Relaxed surfaces of La2PtGe (P21/m)

Miller indices refer to the conventional cell with roughly a = 6.1 Å, b = 4.5 Å, c = 8.4 Å, beta = 110.6°. A slab's termination, or an adsorbate's site, needn't be the most stable one. Unless it was free, the lattice is the bulk crystal's, which may come from another functional.

A (100) slab (6 Ge, 12 La and 6 Pt atoms), relaxed in r2SCAN:
24
Lattice="4.4538 0 0 0 8.4404 0 0 0 30.1265" pbc="T T F"
La 1.113 7.536 7.832
La 1.113 3.024 7.871
Ge 3.34 5.288 8.382
Pt 3.34 1.047 8.653
Pt 1.113 5.24 10.168
Ge 1.113 1.027 10.309
La 3.34 3.268 10.93
La 3.34 7.231 10.907
La 1.113 1.201 13.523
La 1.113 5.185 13.509
Pt 3.34 3.204 14.148
Ge 3.34 7.413 14.099
Ge 1.113 3.159 16.027
Pt 1.113 7.367 15.978
La 3.34 0.93 16.603
La 3.34 5.386 16.617
La 1.113 3.341 19.22
La 1.113 7.303 19.197
Ge 3.34 1.103 19.818
Pt 3.34 5.331 19.958
Pt 1.113 1.084 21.473
Ge 1.113 5.283 21.744
La 3.34 3.035 22.295
La 3.34 7.548 22.256

A (20-1) slab (8 Ge, 16 La and 8 Pt atoms), relaxed in r2SCAN:
32
Lattice="4.4538 0 0 0 15.8104 0 0 0 28.0449" pbc="T T F"
La 1.113 8.674 8.134
Ge 3.34 6.602 8.165
La 3.34 3.854 9.326
Pt 1.113 5.704 9.613
La 1.113 12.285 9.566
Pt 3.34 10.166 9.675
Ge 3.34 14.226 10.768
La 1.113 0.713 10.961
La 3.34 7.354 11.1
Ge 1.113 9.592 11.188
Pt 3.34 2.377 12.162
Pt 1.113 13.509 12.431
La 1.113 4.399 12.514
La 3.34 11.428 12.518
La 3.34 15.132 13.748
Ge 1.113 1.578 13.946
Ge 3.34 6.235 14.099
La 1.113 8.492 14.297
La 3.34 3.414 15.53
La 1.113 12.195 15.527
Pt 3.34 10.115 15.614
Pt 1.113 5.436 15.883
La 1.113 0.459 16.945
Ge 3.34 14.031 16.857
La 3.34 7.1 17.084
Ge 1.113 9.397 17.276
Pt 3.34 2.109 18.432
Pt 1.113 13.457 18.37
La 3.34 11.338 18.479
La 1.113 3.958 18.719
Ge 1.113 1.211 19.88
La 3.34 14.95 19.911

A (012) slab (8 Ge, 16 La and 8 Pt atoms), relaxed in r2SCAN:
32
Lattice="6.0779 0 0 -2.9589 11.9093 0 0 0 25.4791" pbc="T T F"
La -0.056 1.843 7.98
Ge 4.576 4.631 7.994
La -1.717 7.855 8.122
Pt 3.187 10.662 8.106
La 1.563 5.29 8.544
Ge 1.363 8.485 8.728
La 0.048 11.489 8.748
Pt 2.794 2.578 8.806
Ge 4.681 1.435 10.75
Pt 3.165 7.342 10.742
La 3.04 10.406 10.886
La 4.479 4.59 11.071
La 1.645 2.069 11.505
La 0.063 8.139 11.624
Ge 1.464 5.275 11.72
Pt 0.01 11.172 11.703
Pt 3.109 4.068 13.776
Ge 1.655 9.966 13.759
La 3.056 7.102 13.855
La 4.432 1.263 13.974
La -1.36 10.651 14.408
La 0.079 4.835 14.593
Ge 1.397 1.896 14.729
Pt -0.046 7.898 14.737
Pt 3.284 0.753 16.673
La 3.071 3.751 16.731
Ge 1.756 6.755 16.751
La 1.556 9.95 16.935
Pt -0.068 4.579 17.373
La -1.242 7.386 17.357
La 0.056 1.488 17.499
Ge -1.457 10.61 17.486

A (11-2) slab (8 Ge, 16 La and 8 Pt atoms), relaxed in r2SCAN:
32
Lattice="7.535 0 0 -0.1168 9.5936 0 0 0 25.5579" pbc="T T F"
La 4.245 1.435 8.039
Ge 5.581 8.204 8.003
Pt 1.867 3.44 8.131
La 0.436 6.15 8.084
La 4.21 5.421 8.628
La 0.62 0.491 8.807
Ge 6.588 3.344 8.782
Pt 2.812 8.104 8.854
Pt 6.797 5.533 10.729
Ge 3.155 0.735 10.814
La 1.585 3.542 10.918
La 5.412 8.24 11.063
La 1.693 7.496 11.524
La 5.54 2.567 11.732
Pt 0.393 0.662 11.784
Ge 4.099 5.396 11.764
Ge 0.441 2.746 13.794
La 6.535 5.576 13.826
Pt 4.147 7.481 13.774
La 2.847 0.647 14.034
La 6.546 9.496 14.495
La 2.955 4.601 14.64
Ge 1.385 7.407 14.744
Pt 5.278 2.61 14.829
Pt 1.728 0.039 16.704
Ge 5.487 4.799 16.776
La 3.92 7.652 16.751
La 0.33 2.722 16.93
Pt 2.673 4.702 17.427
La 4.104 1.993 17.474
La 0.295 6.708 17.519
Ge 6.378 9.532 17.555
